Relaxed structures: I41/amd Sn(100) on R-3m Ti8C5(01-12)

2 cells of Sn(100) on 1 of Ti8C5(01-12), with [010] along [01-1-1]; the film is strained by +4.1% and −4.0% in the plane and +0.2% along its normal. The learned potential PET-MAD placed the film on the substrate, for up to three pairs of terminations. DFT then relaxed up to 6 Å on each side of the interface, with the rest of the substrate held and the rest of the film rigid, and the same atoms of each slab alone.

The interface (C15Sn16Ti24), relaxed in r2SCAN+rVV10:
55
Lattice="6.0741 0 0 0 6.117 0 0 0 35.84" pbc="T T F"
C 5.948 6.115 7.049
C 2.959 3.055 7.053
C 5.959 3.057 7.118
Ti 1.358 1.585 7.206
Ti 4.506 1.587 7.198
Ti 1.357 4.527 7.208
Ti 4.505 4.529 7.2
Ti 6.046 0 9.283
C 1.42 1.528 9.263
Ti 2.87 3.057 9.278
Ti 6.041 3.057 9.268
C 1.419 4.585 9.263
Ti 2.865 6.116 9.294
Ti 1.478 1.484 11.358
C 2.962 3.058 11.401
Ti 1.478 4.635 11.357
C 2.959 6.116 11.409
C 5.993 6.115 11.404
Ti 4.434 1.489 11.465
Ti 4.434 4.628 11.465
Ti 3.051 0 13.51
Ti 5.935 0 13.551
C 4.493 1.532 13.556
Ti 3.06 3.059 13.56
Ti 5.94 3.059 13.608
C 4.494 4.586 13.556
Ti 4.548 1.563 15.646
Ti 4.548 4.556 15.646
C 6.04 0.001 15.72
Ti 1.43 1.578 15.713
C 2.99 3.06 15.725
C 6.025 3.06 15.721
Ti 1.43 4.542 15.713
Ti 0.071 0.002 17.801
C 1.518 1.513 17.805
Ti 0.072 3.061 17.837
Ti 2.926 3.061 17.807
C 1.517 4.607 17.805
Ti 2.91 0.003 17.979
Sn 4.554 1.521 19.875
Sn 4.551 4.569 19.876
Sn 1.493 1.547 20.153
Sn 1.494 4.584 20.154
Sn 4.526 1.551 22.896
Sn 4.525 4.607 22.897
Sn 1.49 1.623 23.177
Sn 1.487 4.684 23.177
Sn 1.473 0.023 26.001
Sn 4.512 0.301 25.998
Sn 1.473 3.082 26.001
Sn 4.512 3.36 25.998
Sn 1.467 1.734 28.782
Sn 4.506 1.651 28.781
Sn 4.506 4.71 28.781
Sn 1.467 4.793 28.782

The strained slab of I41/amd Sn(100) alone (Sn16), relaxed in r2SCAN+rVV10:
16
Lattice="6.0741 0 0 0 6.117 0 0 0 21.6" pbc="T T F"
Sn 1.482 0.346 6.577
Sn 4.519 0.356 6.577
Sn 1.482 3.405 6.577
Sn 4.519 3.415 6.577
Sn 4.523 1.839 9.325
Sn 1.486 1.928 9.325
Sn 4.523 4.897 9.325
Sn 1.486 4.987 9.325
Sn 1.481 0.199 12.293
Sn 4.521 0.477 12.291
Sn 1.481 3.257 12.293
Sn 4.521 3.535 12.291
Sn 4.515 1.826 15.073
Sn 1.475 1.91 15.075
Sn 4.515 4.885 15.073
Sn 1.475 4.968 15.075

The interface (C15Sn16Ti24), relaxed in r2SCAN+rVV10:
55
Lattice="6.0741 0 0 0 6.117 0 0 0 35.84" pbc="T T F"
C 1.436 1.53 7.008
C 1.437 4.582 7.009
Ti 0.032 3.06 7.172
Ti 2.874 3.056 7.216
Ti 0.007 6.116 7.216
Ti 2.856 6.114 7.152
Ti 1.482 1.488 9.243
C 2.949 3.057 9.234
Ti 1.482 4.628 9.243
C 2.962 6.116 9.222
C 6.019 6.115 9.233
Ti 4.443 1.484 9.275
Ti 4.444 4.632 9.275
Ti 3.049 6.116 11.322
C 4.498 1.528 11.373
Ti 3.066 3.058 11.375
Ti 5.944 3.057 11.412
C 4.499 4.586 11.372
Ti 5.929 6.116 11.367
Ti 4.562 1.572 13.47
C 3.001 3.056 13.522
C 6.041 3.056 13.514
Ti 4.562 4.541 13.47
C 6.035 6.115 13.517
Ti 1.442 1.568 13.574
Ti 1.442 4.544 13.575
Ti 0.046 3.056 15.613
C 1.495 1.526 15.686
Ti 2.942 3.055 15.652
C 1.495 4.584 15.687
Ti 0.046 6.114 15.661
Ti 2.931 6.113 15.666
Ti 1.565 1.475 17.772
C 3.102 3.053 17.771
Ti 1.565 4.634 17.773
C 3.046 6.113 17.77
C 6.035 6.114 17.787
Ti 4.499 1.462 17.941
Ti 4.5 4.645 17.941
Sn 0.029 3.066 19.881
Sn 0.026 0.01 20.13
Sn 3.025 3.047 20.103
Sn 3.045 6.103 20.176
Sn 6.072 3.048 22.916
Sn 3.037 3.009 23.211
Sn 3.026 6.068 23.228
Sn 6.057 6.099 23.269
Sn 6.067 1.341 26.093
Sn 3.032 1.619 26.091
Sn 6.067 4.399 26.093
Sn 3.032 4.677 26.091
Sn 3.026 2.969 28.874
Sn 6.06 3.052 28.875
Sn 3.026 6.027 28.874
Sn 6.06 6.111 28.875
